Relaxed point defects in TlLaTiO4 (P4/nmm)

Each is one defect in a periodic cell, named by the atoms that it adds and removes. Nearby atoms may have rearranged, and its site needn't be the most stable one. Unless it was free, the lattice is the bulk crystal's, which may come from another functional.

One O vacancy (La16O63Ti16Tl16, charge +2), relaxed in r2SCAN+rVV10:
111
Lattice="7.5341 7.5341 0 -7.5341 7.5341 0 0 0 14.6601" pbc="T T T"
Tl 0.936 0.935 1.193
Tl -2.829 4.703 1.316
Tl 0.938 4.685 1.271
Tl -2.848 8.47 1.27
Tl 0.938 8.47 1.332
Tl 4.724 8.471 1.269
Tl -2.83 12.236 1.315
Tl 0.939 12.257 1.271
O -0.916 2.797 1.97
O -4.733 6.617 1.969
O -0.94 6.59 1.982
O 2.824 6.592 1.982
O 6.617 6.617 1.969
O -4.734 10.33 1.969
O -0.939 10.357 1.981
O 2.822 10.355 1.981
Ti -0.937 2.818 3.739
Ti -4.714 6.596 3.738
Ti -0.94 6.591 3.747
Ti 2.823 6.592 3.747
Ti 6.597 6.595 3.738
Ti -4.714 10.352 3.738
Ti -0.94 10.356 3.747
Ti 2.823 10.356 3.747
O -0.93 0.94 4.243
O -2.818 2.821 4.214
O 0.942 2.812 4.244
O -4.711 4.715 4.213
O -0.939 4.699 4.213
O 2.823 4.699 4.214
O -6.592 6.602 4.243
O -2.833 6.593 4.215
O 0.942 6.589 4.223
O 4.716 6.593 4.215
O -4.72 8.474 4.244
O -0.942 8.474 4.219
O 2.826 8.474 4.22
O -2.833 10.356 4.214
O 0.942 10.36 4.223
O -0.939 12.249 4.212
La -2.822 4.706 5.858
La 0.939 4.71 5.895
La -6.591 8.474 5.858
La -2.821 8.476 5.894
La 0.943 8.474 5.879
La 4.705 8.475 5.894
La -2.821 12.24 5.858
La 0.939 12.24 5.894
O -0.93 2.811 6.426
O 2.812 2.815 6.426
O -4.72 6.6 6.426
O -0.951 6.588 6.402
O 2.834 6.583 6.402
O 6.604 6.604 6.426
O -0.949 10.361 6.402
O 2.833 10.366 6.402
O -2.827 4.71 8.275
O 0.943 4.701 8.299
O 4.707 4.709 8.274
O -2.839 8.475 8.299
O 0.942 8.476 8.264
O 4.723 8.474 8.299
O 0.946 12.248 8.298
O 0.942 0.942 8.461
La -1.03 2.915 8.752
La -4.621 6.509 8.755
La -0.926 6.601 8.761
La 2.809 6.608 8.763
La -0.927 10.349 8.761
La 2.813 10.342 8.762
La -4.62 10.442 8.754
La -1.028 14.037 8.752
Ti -6.591 8.475 10.329
O 0.942 6.601 10.432
O -0.932 8.475 10.425
O 2.817 8.476 10.431
O 0.943 10.349 10.432
O -0.941 0.941 10.502
O -2.827 2.835 10.474
O 0.942 2.826 10.499
O -4.698 4.705 10.471
O -0.951 4.711 10.472
O 2.836 4.71 10.47
O -6.592 6.591 10.499
O -2.821 6.582 10.473
O 4.707 6.582 10.474
O -4.708 8.476 10.508
O -2.821 10.368 10.474
O -0.951 12.24 10.472
Ti -2.824 4.708 10.947
Ti 0.943 4.739 10.91
Ti -2.793 8.475 10.913
Ti 0.942 8.475 10.913
Ti 4.679 8.475 10.913
Ti -2.824 12.242 10.946
Ti 0.942 12.212 10.911
O -2.825 4.708 12.735
O 4.707 4.707 12.734
O 0.944 4.758 12.677
O -2.765 8.474 12.678
O 0.939 8.475 12.685
O 4.653 8.476 12.678
O 0.942 12.193 12.677
Tl -0.999 2.885 13.214
Tl 2.881 2.882 13.21
Tl -4.653 6.531 13.214
Tl -0.999 14.063 13.214
Tl -0.899 6.633 13.456
Tl 2.784 6.632 13.455
Tl -0.901 10.315 13.456
Tl 2.783 10.316 13.454

One O vacancy (La16O63Ti16Tl16, charge +1, atomic moments summing to 0.4 μB), loosely relaxed in r2SCAN+rVV10:
111
Lattice="7.5341 7.5341 0 -7.5341 7.5341 0 0 0 14.6601" pbc="T T T"
Tl 0.938 0.937 1.237
Tl -2.827 4.706 1.242
Tl 4.706 4.705 1.241
Tl 0.937 4.698 1.257
Tl -2.83 8.47 1.255
Tl 0.939 8.473 1.278
Tl 4.706 8.471 1.255
Tl 0.94 12.245 1.258
O -0.925 2.802 1.977
O -4.726 6.616 1.977
O -0.945 6.583 1.985
O 2.829 6.586 1.985
O 6.61 6.612 1.977
O -4.727 10.332 1.976
O -0.944 10.365 1.986
O 2.828 10.362 1.984
Ti -0.938 2.818 3.743
Ti -4.712 6.596 3.744
Ti -0.943 6.589 3.748
Ti 2.826 6.59 3.748
Ti 6.596 6.595 3.743
Ti -4.713 10.352 3.743
Ti -0.942 10.359 3.749
Ti 2.825 10.358 3.747
O -0.933 0.94 4.245
O -2.819 2.82 4.224
O 0.942 2.812 4.244
O -4.712 4.715 4.22
O -0.939 4.699 4.223
O 2.823 4.699 4.22
O -6.592 6.603 4.244
O -2.832 6.595 4.225
O 0.942 6.588 4.218
O 4.716 6.593 4.226
O -4.719 8.474 4.249
O -0.942 8.474 4.214
O 2.826 8.474 4.217
O -2.833 10.354 4.224
O 0.942 10.36 4.22
O -0.938 12.25 4.225
La 0.939 0.942 5.875
La -2.83 4.708 5.868
La 0.945 4.708 5.898
La -2.818 8.475 5.9
La 0.941 8.472 5.882
La 4.705 8.474 5.9
La -2.826 12.239 5.87
La 0.949 12.24 5.901
O -0.924 2.806 6.427
O 2.803 2.804 6.43
O -4.73 6.614 6.429
O -0.946 6.586 6.396
O 2.829 6.586 6.396
O -0.942 10.362 6.397
O 2.83 10.359 6.396
O -0.92 14.144 6.429
O -2.825 4.708 8.256
O 0.939 4.711 8.287
O -2.822 8.476 8.288
O 0.945 8.473 8.253
O 4.704 8.474 8.287
O -2.822 12.241 8.255
O 0.943 12.239 8.288
O 0.941 0.942 8.478
La -1.017 2.893 8.764
La -4.633 6.519 8.765
La 6.517 6.521 8.767
La -0.928 6.605 8.766
La 2.811 6.598 8.765
La -0.926 10.345 8.766
La 2.811 10.347 8.767
La -4.631 10.435 8.768
O 0.942 6.602 10.44
Ti -6.591 8.475 10.406
O -0.93 8.475 10.435
O 2.814 8.474 10.434
O 0.942 10.348 10.439
O 0.942 2.836 10.478
O -4.702 4.701 10.46
O -0.947 4.715 10.457
O 2.832 4.716 10.46
O -2.816 6.584 10.46
O 4.7 6.585 10.459
O -4.696 8.475 10.478
O 6.581 8.475 10.481
O -2.814 10.365 10.461
O 4.7 10.365 10.46
O -0.948 12.235 10.457
O 0.943 14.113 10.48
Ti 0.943 4.738 10.912
Ti -2.793 8.475 10.909
Ti 0.942 8.476 10.931
Ti 4.678 8.474 10.91
Ti 0.942 12.211 10.912
Ti -2.824 4.708 10.956
Ti 4.709 4.708 10.955
O -2.823 4.708 12.72
O 0.942 4.736 12.678
O 4.709 4.71 12.72
O -2.793 8.474 12.675
O 0.942 8.477 12.692
O 4.675 8.474 12.675
O 0.94 12.213 12.678
Tl -0.901 2.779 13.256
Tl -4.75 6.634 13.256
Tl 6.632 6.633 13.255
Tl -4.754 10.31 13.255
Tl -0.941 6.59 13.44
Tl 2.83 6.586 13.445
Tl -0.947 10.364 13.444
Tl 2.829 10.364 13.439

One La vacancy (La15O64Ti16Tl16, charge -3), loosely relaxed in r2SCAN+rVV10:
111
Lattice="7.5341 7.5341 0 -7.5341 7.5341 0 0 0 14.6601" pbc="T T T"
Tl 0.938 0.938 1.339
Tl 0.945 4.691 1.349
Tl 0.94 8.475 1.273
Tl 0.942 12.261 1.344
Tl -2.829 4.707 1.373
Tl 4.704 4.705 1.372
Tl -2.847 8.473 1.36
Tl 4.734 8.477 1.362
O -0.947 2.852 1.952
O -4.708 6.576 1.953
O -0.892 6.631 2.015
O 2.784 6.647 2.016
O -0.903 10.318 2.015
O 2.787 10.315 2.016
O -4.694 10.372 1.956
O -0.946 14.104 1.957
Ti -0.909 2.798 3.742
Ti 2.796 2.796 3.746
Ti -4.742 6.621 3.743
Ti -0.91 14.153 3.747
Ti -0.941 6.59 3.798
Ti 2.826 6.594 3.799
Ti -0.942 10.359 3.799
Ti 2.827 10.36 3.799
O 0.943 2.874 4.104
O -4.652 8.475 4.089
O 6.536 8.476 4.083
O 0.942 14.078 4.113
O -2.825 2.835 4.185
O -4.707 4.708 4.185
O -0.942 4.711 4.188
O 2.829 4.712 4.181
O -2.824 6.584 4.179
O 4.707 6.588 4.185
O -2.823 10.364 4.193
O -0.944 12.239 4.185
O 0.943 6.584 4.289
O -0.954 8.474 4.283
O 2.839 8.478 4.29
O 0.943 10.367 4.284
La 0.941 4.577 5.88
La -2.82 4.713 5.903
La 4.712 4.714 5.901
La -2.956 8.467 5.876
La 0.941 8.479 5.904
La 4.843 8.477 5.875
La 0.94 12.367 5.88
O -1.099 2.97 6.418
O 2.978 2.984 6.419
O -4.548 6.442 6.42
O 6.428 6.438 6.42
O -0.965 6.578 6.402
O 2.842 6.563 6.403
O -0.957 10.382 6.403
O 2.846 10.387 6.402
O 0.947 8.472 8.247
O 0.942 4.644 8.257
O -2.82 4.705 8.347
O -2.895 8.487 8.258
O 4.777 8.477 8.255
O -2.823 12.238 8.349
O 0.941 12.322 8.258
O -6.588 8.471 8.639
La -0.908 2.807 8.73
La -4.735 6.622 8.731
La -0.96 6.573 8.725
La 2.849 6.576 8.727
La -4.732 10.334 8.734
La -0.957 10.385 8.725
La 2.843 10.377 8.725
La -0.92 14.143 8.73
O -0.931 4.715 10.427
O 2.82 4.713 10.422
O -2.82 6.602 10.422
O 0.945 6.598 10.37
O 4.708 6.602 10.428
O -0.936 8.477 10.365
O 2.825 8.479 10.37
O -2.82 10.353 10.432
O 0.945 10.357 10.366
O 4.708 10.354 10.427
O -0.932 12.241 10.428
O 2.819 12.241 10.419
O 0.945 2.859 10.537
O -4.675 8.476 10.54
O 6.561 8.478 10.525
O 0.942 14.095 10.543
Ti 0.942 0.944 10.823
Ti -2.823 4.712 10.844
Ti 0.944 8.478 10.835
Ti 0.945 4.729 10.897
Ti 4.711 4.711 10.851
Ti -2.803 8.476 10.899
Ti 4.692 8.478 10.898
Ti 0.945 12.224 10.897
O -2.829 4.716 12.623
O 4.705 4.713 12.629
O 0.941 8.482 12.607
O 0.932 0.948 12.655
O 0.947 4.789 12.675
O -2.738 8.47 12.677
O 4.635 8.475 12.676
O 0.947 12.155 12.675
Tl -0.91 2.794 13.306
Tl -4.743 6.624 13.299
Tl -4.741 10.325 13.3
Tl -0.904 14.162 13.303
Tl -0.961 6.571 13.404
Tl 2.846 6.576 13.409
Tl -0.959 10.378 13.409
Tl 2.854 10.384 13.404

One Ti vacancy (La16O64Ti15Tl16, charge -4), loosely relaxed in r2SCAN+rVV10:
111
Lattice="7.5341 7.5341 0 -7.5341 7.5341 0 0 0 14.6601" pbc="T T T"
Tl -2.828 4.707 1.118
Tl 4.705 4.703 1.118
Tl 0.938 4.61 1.196
Tl -2.925 8.472 1.19
Tl 4.803 8.476 1.198
Tl 0.943 12.337 1.2
Tl 0.938 8.472 1.306
Tl 0.937 0.938 1.379
O -1.039 2.929 1.988
O -4.605 6.5 1.987
O -0.956 6.569 2.015
O 2.844 6.579 2.017
O -0.954 10.383 2.015
O 2.843 10.372 2.016
O -4.607 10.451 1.986
O -1.042 14.022 1.987
Ti -0.955 2.839 3.753
Ti -4.692 6.578 3.752
Ti -0.949 6.582 3.783
Ti 2.837 6.581 3.784
Ti -4.693 10.371 3.751
Ti -0.95 10.369 3.782
Ti 2.835 10.366 3.783
Ti -0.955 14.111 3.752
O 0.943 2.838 4.187
O 0.944 6.581 4.225
O -4.693 8.475 4.19
O -0.948 8.475 4.217
O 2.836 8.474 4.226
O 6.579 8.475 4.182
O 0.943 10.369 4.225
O 0.943 14.111 4.187
O -2.819 2.83 4.273
O -4.702 4.713 4.267
O -0.945 4.704 4.275
O 2.834 4.701 4.268
O -2.828 6.586 4.272
O 4.716 6.584 4.274
O -2.829 10.364 4.271
O -0.946 12.248 4.274
La 0.94 0.941 5.901
La 0.947 4.67 5.93
La -2.856 8.478 5.926
La 0.941 8.475 5.886
La 4.753 8.474 5.925
La 0.942 12.279 5.93
La -2.825 4.709 5.951
La -2.82 12.238 5.952
O -0.906 2.787 6.433
O 2.795 2.796 6.434
O -4.741 6.623 6.433
O -0.945 6.594 6.374
O 2.834 6.583 6.375
O 6.627 6.628 6.435
O -0.945 10.356 6.374
O 2.831 10.365 6.373
O -6.585 8.476 8.212
O 0.952 8.477 8.171
O -2.818 4.707 8.26
O 0.942 4.715 8.252
O -2.826 8.476 8.253
O 4.704 8.475 8.252
O -2.815 12.247 8.263
O 0.939 12.237 8.252
La -0.951 6.574 8.751
La 2.842 6.578 8.754
La -0.954 10.382 8.753
La 2.841 10.374 8.751
La 2.748 2.747 8.912
La -0.861 2.752 8.911
La -4.787 6.669 8.91
La -0.859 14.201 8.913
O 0.945 6.624 10.348
O -0.908 8.477 10.34
O 2.797 8.478 10.35
O 0.945 10.331 10.348
O -0.948 4.738 10.431
O 2.836 4.735 10.422
O -2.794 6.585 10.424
O 4.685 6.587 10.429
O -2.796 10.368 10.426
O 4.682 10.369 10.428
O -0.946 12.219 10.433
O 2.837 12.217 10.421
O 0.945 2.944 10.548
O 6.473 8.478 10.545
O 0.946 14.008 10.546
O -4.584 8.475 10.552
Ti -2.824 4.71 10.906
Ti 0.944 4.747 10.916
Ti 4.711 4.709 10.906
Ti -2.782 8.476 10.919
Ti 0.944 8.478 10.88
Ti 4.673 8.479 10.921
Ti 0.947 12.207 10.919
O -2.832 4.712 12.66
O 4.701 4.705 12.66
O 0.95 4.892 12.697
O -2.626 8.476 12.698
O 0.938 8.476 12.652
O 4.524 8.475 12.701
O 0.949 12.058 12.699
Tl -4.918 10.146 12.949
Tl -0.744 2.62 12.964
Tl -4.92 6.802 12.951
Tl 6.788 6.791 12.966
Tl -0.989 6.542 13.403
Tl 2.87 6.543 13.409
Tl -0.988 10.405 13.405
Tl 2.871 10.406 13.407
O 0.925 0.939 13.66

One Ti vacancy (La16O64Ti15Tl16, charge -3, atomic moments summing to 0.8 μB), loosely relaxed in r2SCAN+rVV10:
111
Lattice="7.5341 7.5341 0 -7.5341 7.5341 0 0 0 14.6601" pbc="T T T"
Tl -2.836 4.712 1.144
Tl 0.893 4.652 1.226
Tl 4.703 4.703 1.195
Tl -2.877 8.43 1.224
Tl 4.764 8.521 1.23
Tl 0.986 12.295 1.224
Tl 0.941 8.469 1.333
Tl 0.93 0.943 1.394
O -1.021 2.926 1.989
O -4.638 6.545 1.982
O -0.948 6.549 2.014
O 2.837 6.604 2.013
O 2.846 10.348 2.013
O -4.632 10.401 1.983
O -0.965 10.408 2.011
O -1.003 14.032 1.985
Ti -4.694 10.367 3.75
Ti -0.956 2.842 3.757
Ti -4.695 6.583 3.753
Ti -0.945 6.582 3.787
Ti 2.834 6.587 3.781
Ti -0.951 10.373 3.778
Ti 2.832 10.361 3.786
Ti -0.952 14.111 3.751
O 0.942 2.837 4.179
O -4.704 4.712 4.238
O 2.833 4.703 4.241
O 0.943 6.587 4.229
O -4.697 8.475 4.195
O -0.949 8.477 4.203
O 2.832 8.475 4.242
O 6.582 8.476 4.164
O 0.941 10.365 4.219
O 0.943 14.114 4.186
O -2.822 2.829 4.266
O -0.945 4.706 4.279
O -2.828 6.587 4.256
O 4.715 6.587 4.259
O -2.829 10.366 4.267
O -0.947 12.248 4.28
La -2.834 4.706 5.941
La 0.956 4.686 5.922
La -6.588 8.473 5.881
La -2.854 8.475 5.924
La 0.935 8.475 5.898
La 4.746 8.476 5.923
La 0.95 12.269 5.921
La 4.701 4.711 5.953
O -0.904 2.783 6.41
O 2.788 2.818 6.428
O -4.722 6.588 6.409
O -0.958 6.612 6.377
O 2.841 6.57 6.381
O 6.619 6.643 6.427
O -0.943 10.343 6.381
O 2.818 10.384 6.376
O -6.573 8.47 8.184
O 0.965 8.474 8.205
O -2.804 4.701 8.271
O 0.908 4.733 8.255
O -2.838 8.462 8.258
O 4.687 8.499 8.255
O -2.795 12.242 8.279
O 0.937 12.228 8.257
La -0.952 6.58 8.767
La 2.835 6.597 8.754
La -0.96 10.371 8.761
La 2.846 10.363 8.765
La -0.895 2.787 8.866
La -4.763 6.639 8.864
La -4.802 10.261 8.895
La -0.836 14.213 8.898
O 2.832 4.726 10.395
O 0.946 6.619 10.382
O 4.696 6.587 10.408
O -0.913 8.48 10.363
O 2.8 8.474 10.392
O 0.941 10.335 10.372
O -2.812 10.366 10.427
O -0.945 12.228 10.438
O 2.839 12.211 10.439
O 0.918 2.94 10.503
O -0.95 4.741 10.465
O -2.794 6.582 10.451
O -4.589 8.449 10.521
O 6.479 8.502 10.498
O 4.68 10.368 10.463
O 0.973 14.011 10.517
Ti -2.825 4.708 10.932
Ti 0.96 4.734 10.917
Ti 4.706 4.712 10.873
Ti -2.791 8.487 10.92
Ti 0.94 8.478 10.891
Ti 4.686 8.459 10.921
Ti 0.936 12.216 10.924
Tl -0.538 2.424 12.588
O 4.677 4.725 12.638
Tl -5.104 6.993 12.599
O -2.838 4.714 12.701
O 1.007 4.807 12.706
O 4.618 8.417 12.71
O -2.693 8.508 12.709
O 0.921 8.485 12.67
O 0.927 12.128 12.712
Tl -4.677 10.381 13.327
Tl -0.966 14.094 13.336
Tl -1.041 6.482 13.374
Tl 2.777 6.639 13.43
Tl -0.885 10.307 13.423
Tl 2.935 10.46 13.374
O -6.601 8.465 13.503

One Tl vacancy (La16O64Ti16Tl15, charge -1), relaxed in r2SCAN+rVV10:
111
Lattice="7.5341 7.5341 0 -7.5341 7.5341 0 0 0 14.6601" pbc="T T T"
Tl -2.829 4.703 1.232
Tl -2.824 12.237 1.237
Tl 0.939 4.559 1.294
Tl -2.979 8.472 1.295
Tl 0.937 8.473 1.329
Tl 4.855 8.473 1.296
Tl 0.94 12.387 1.291
O -1 2.886 1.97
O 2.88 2.879 1.968
O -4.651 6.532 1.969
O -0.961 6.569 1.977
O 2.846 6.573 1.978
O -0.958 10.38 1.978
O 2.843 10.376 1.979
O -0.994 14.068 1.969
Ti -0.937 2.819 3.728
Ti 2.819 2.818 3.727
Ti -4.715 6.595 3.727
Ti -0.949 6.582 3.74
Ti 2.832 6.583 3.741
Ti -0.949 10.365 3.741
Ti 2.832 10.364 3.741
Ti -0.936 14.129 3.727
O -2.823 2.825 4.236
O 0.942 2.834 4.21
O -4.707 4.71 4.235
O -0.943 4.704 4.237
O 2.826 4.704 4.235
O -2.828 6.589 4.235
O 0.941 6.591 4.206
O 4.712 6.589 4.235
O -4.697 8.474 4.207
O -0.942 8.474 4.202
O 2.826 8.474 4.205
O 6.58 8.474 4.206
O -2.829 10.359 4.236
O 0.941 10.358 4.206
O -0.943 12.245 4.237
O 0.942 14.112 4.211
La -2.824 4.708 5.885
La 0.942 4.705 5.884
La 4.707 4.709 5.884
La -6.592 8.474 5.877
La -2.826 8.472 5.883
La 0.942 8.478 5.881
La 4.711 8.472 5.884
La 0.943 12.238 5.886
O -0.934 2.812 6.405
O -4.719 6.601 6.404
O -0.932 6.6 6.4
O 2.816 6.598 6.401
O -4.717 10.346 6.402
O -0.938 10.35 6.401
O 2.821 10.351 6.401
O -0.93 14.136 6.404
O -2.826 4.707 8.261
O 0.942 4.712 8.266
O -6.59 8.476 8.267
O -2.823 8.476 8.266
O 0.942 8.472 8.263
O 4.708 8.473 8.266
O -2.823 12.242 8.261
O 0.944 12.239 8.267
La -0.939 2.826 8.76
La 2.822 2.825 8.758
La -4.706 6.593 8.761
La -0.943 6.59 8.76
La 2.826 6.594 8.76
La -0.937 10.358 8.761
La 2.823 10.355 8.76
La -0.938 14.125 8.759
O -0.941 0.94 10.437
O -2.825 2.824 10.436
O 0.943 2.825 10.441
O -4.708 4.707 10.435
O -0.94 4.709 10.435
O 2.826 4.707 10.434
O -6.591 6.592 10.44
O -2.824 6.593 10.439
O 0.942 6.593 10.438
O 4.71 6.592 10.438
O -4.707 8.476 10.44
O -0.939 8.475 10.435
O 2.825 8.475 10.437
O -2.825 10.358 10.435
O 0.943 10.357 10.439
O -0.941 12.242 10.435
Ti 0.943 0.941 10.896
Ti -2.824 4.708 10.906
Ti 0.943 4.711 10.903
Ti 4.71 4.708 10.907
Ti -2.82 8.476 10.904
Ti 0.943 8.476 10.908
Ti 4.707 8.475 10.903
Ti 0.942 12.24 10.903
O 0.94 0.94 12.671
O -2.825 4.708 12.673
O 0.943 4.711 12.673
O 4.708 4.707 12.674
O -2.819 8.476 12.674
O 0.942 8.475 12.677
O 4.704 8.476 12.674
O 0.94 12.24 12.673
Tl -0.907 2.788 13.403
Tl 2.792 2.79 13.398
Tl -4.74 6.625 13.398
Tl -0.938 6.592 13.401
Tl 2.83 6.59 13.408
Tl -0.944 10.361 13.408
Tl 2.83 10.362 13.401
Tl -0.901 14.164 13.402

One interstitial O atom (La16O65Ti16Tl16, charge -2), loosely relaxed in r2SCAN+rVV10:
113
Lattice="7.5341 7.5341 0 -7.5341 7.5341 0 0 0 14.6601" pbc="T T T"
Tl -6.569 8.474 1.235
Tl -2.85 8.474 1.23
Tl 0.882 8.477 1.199
Tl 4.766 8.475 1.196
Tl -2.858 4.74 1.413
Tl 0.97 4.678 1.415
Tl 4.675 4.677 1.414
Tl 0.968 12.273 1.413
O 2.825 6.816 1.913
O 2.826 10.137 1.913
O -0.895 2.876 1.977
O -0.991 6.541 1.976
O -0.992 10.413 1.979
O -0.893 14.075 1.979
O -4.711 6.818 2.066
O -4.705 10.134 2.066
Ti 2.824 6.639 3.673
Ti 2.825 10.314 3.672
Ti -0.929 2.822 3.754
Ti -4.71 6.615 3.836
Ti -0.956 6.597 3.754
Ti -4.709 10.337 3.836
Ti -0.956 10.357 3.756
Ti -0.929 14.13 3.756
O 2.823 4.745 3.937
O 2.825 12.208 3.936
O -0.944 4.71 4.187
O 0.945 6.614 4.174
O 4.703 6.614 4.175
O -0.931 8.476 4.171
O 6.579 8.476 4.172
O 0.946 10.338 4.173
O 4.704 10.337 4.173
O -0.942 12.244 4.19
O 0.934 2.816 4.257
O -6.6 6.603 4.261
O -2.819 6.603 4.26
O 2.825 8.477 4.278
O -2.819 10.351 4.262
O -4.71 8.476 4.434
La -2.842 4.659 5.879
La 0.952 4.756 5.88
La 4.693 4.761 5.879
La 0.934 8.478 5.881
La 4.716 8.474 5.883
La 0.964 12.189 5.88
La 0.905 0.952 6
La -2.789 8.476 5.999
O 2.825 3.331 6.265
O -4.709 6.093 6.266
O -0.981 2.822 6.374
O -0.908 6.597 6.376
O 2.823 6.595 6.383
O 6.562 6.595 6.377
O -0.907 10.357 6.377
O 2.827 10.353 6.383
O -4.708 8.478 7.326
O -2.83 4.673 8.286
O 0.943 4.749 8.287
O 4.711 4.743 8.285
O 0.945 8.47 8.272
O 4.706 8.477 8.272
O 0.945 12.212 8.285
O 0.439 0.945 8.388
O -2.322 8.478 8.389
La 2.822 2.864 8.653
La -4.706 6.56 8.654
La -0.991 2.813 8.777
La -0.898 6.607 8.782
La 2.827 6.583 8.77
La 6.546 6.611 8.782
La -0.887 10.342 8.781
La 2.82 10.366 8.768
O -4.709 8.478 10.221
O 0.952 2.833 10.4
O -6.58 6.586 10.4
O -2.837 6.585 10.402
O 2.825 8.476 10.374
O -2.835 10.368 10.4
O -0.942 4.709 10.47
O 2.826 4.721 10.482
O 0.965 6.596 10.488
O 4.686 6.597 10.485
O 0.965 10.356 10.487
O 4.685 10.358 10.486
O -0.942 12.244 10.467
O 2.825 12.233 10.481
O -0.905 8.477 10.713
O 6.555 8.479 10.714
Ti -6.571 8.477 10.819
Ti -2.847 8.477 10.819
Ti -2.829 4.723 10.908
Ti 0.945 4.695 10.907
Ti -2.828 12.23 10.906
Ti 0.944 12.258 10.904
Ti 0.988 8.477 10.985
Ti 4.662 8.478 10.983
O -6.37 8.475 12.59
O -3.048 8.478 12.589
O 0.892 4.66 12.684
O -2.776 4.758 12.684
O 1.161 8.479 12.745
O 4.488 8.477 12.743
O -2.776 12.196 12.683
O 0.891 12.293 12.682
Tl -0.911 2.798 13.25
Tl -0.972 6.624 13.247
Tl 6.623 6.625 13.248
Tl -0.972 10.333 13.25
Tl -4.707 6.616 13.426
Tl -4.707 10.337 13.423
Tl 2.826 6.536 13.459
Tl 2.825 10.42 13.46

One interstitial O atom (La16O65Ti16Tl16, charge -1, atomic moments summing to 0.9 μB), loosely relaxed in r2SCAN+rVV10:
113
Lattice="7.5341 7.5341 0 -7.5341 7.5341 0 0 0 14.6601" pbc="T T T"
Tl -2.827 4.736 1.316
Tl 0.948 4.693 1.34
Tl -6.584 8.469 1.266
Tl -2.835 8.472 1.263
Tl 0.897 8.49 1.25
Tl 4.747 8.491 1.25
Tl -2.839 12.224 1.341
Tl 0.937 12.272 1.322
O 2.822 6.734 1.936
O -0.903 2.87 1.969
O -0.959 6.56 1.969
O -4.71 6.722 2.041
O -4.706 10.203 2.037
O 2.827 10.281 1.95
O -0.98 10.407 1.97
O -0.929 14.094 1.971
Ti -0.932 2.831 3.742
Ti -0.944 6.598 3.743
Ti 2.82 6.623 3.701
Ti 6.589 6.597 3.745
Ti -0.951 10.367 3.743
Ti 2.826 10.352 3.717
Ti -4.713 6.623 3.813
Ti -4.707 10.336 3.807
O 2.823 4.732 4.044
O 2.825 12.237 4.132
O -2.825 2.83 4.185
O -0.933 4.715 4.188
O -2.813 6.608 4.239
O 0.946 6.611 4.196
O 4.698 6.609 4.195
O -0.913 8.484 4.173
O 2.825 8.488 4.242
O 6.564 8.482 4.174
O 0.943 10.363 4.185
O -0.953 12.249 4.191
O 0.924 14.141 4.24
O 0.935 2.814 4.251
O -2.818 10.351 4.252
O -4.71 8.479 4.37
La -2.802 4.672 5.877
La 0.961 4.745 5.886
La 4.685 4.747 5.885
La 0.949 8.481 5.886
La 4.701 8.484 5.886
La 0.918 12.204 5.88
La 0.86 0.947 5.953
La -2.744 8.484 5.953
O 2.823 3.198 6.342
O -4.71 6.288 6.293
O -0.985 2.856 6.369
O -0.922 6.586 6.379
O 2.825 6.611 6.384
O 6.57 6.586 6.379
O 2.825 10.339 6.385
O -0.897 10.389 6.37
O -4.71 8.247 7.204
O -2.881 4.678 8.272
O 0.967 4.736 8.284
O 4.684 4.734 8.283
O 0.931 8.472 8.268
O 4.719 8.473 8.267
O 1.002 12.21 8.273
O 0.479 0.973 8.357
O -2.36 8.506 8.358
La 2.824 2.865 8.688
La -0.985 2.809 8.773
La -4.708 6.478 8.757
La -0.897 6.626 8.773
La 2.825 6.592 8.769
La 6.552 6.628 8.773
La -0.899 10.341 8.773
La 2.827 10.357 8.77
O -4.708 8.466 10.199
O 0.958 2.826 10.41
O -0.938 4.711 10.439
O -2.832 6.578 10.424
O 2.826 8.481 10.383
O -2.84 10.362 10.408
O -0.944 12.244 10.438
O 0.951 14.11 10.423
O 2.827 4.701 10.454
O 0.963 6.597 10.48
O 4.69 6.597 10.478
O 0.948 10.352 10.48
O 4.702 10.354 10.48
O 2.826 12.211 10.55
O -0.915 8.468 10.691
O 6.567 8.468 10.692
Ti -6.569 8.474 10.839
Ti -2.847 8.478 10.838
Ti -2.811 4.705 10.931
Ti 0.943 4.701 10.899
Ti -2.824 12.235 10.899
Ti 0.929 12.239 10.932
Ti 0.985 8.476 10.976
Ti 4.667 8.477 10.973
O -6.362 8.476 12.603
O -3.055 8.48 12.602
O -2.721 4.727 12.699
O 0.881 4.676 12.673
O 1.14 8.478 12.739
O 4.508 8.478 12.737
O -2.764 12.214 12.672
O 0.834 12.262 12.7
Tl -0.904 2.796 13.292
Tl -0.949 6.625 13.282
Tl 6.601 6.626 13.284
Tl -0.982 10.333 13.297
Tl 2.827 2.828 13.404
Tl 2.823 6.542 13.436
Tl -4.707 6.61 13.389
Tl 2.824 10.414 13.427
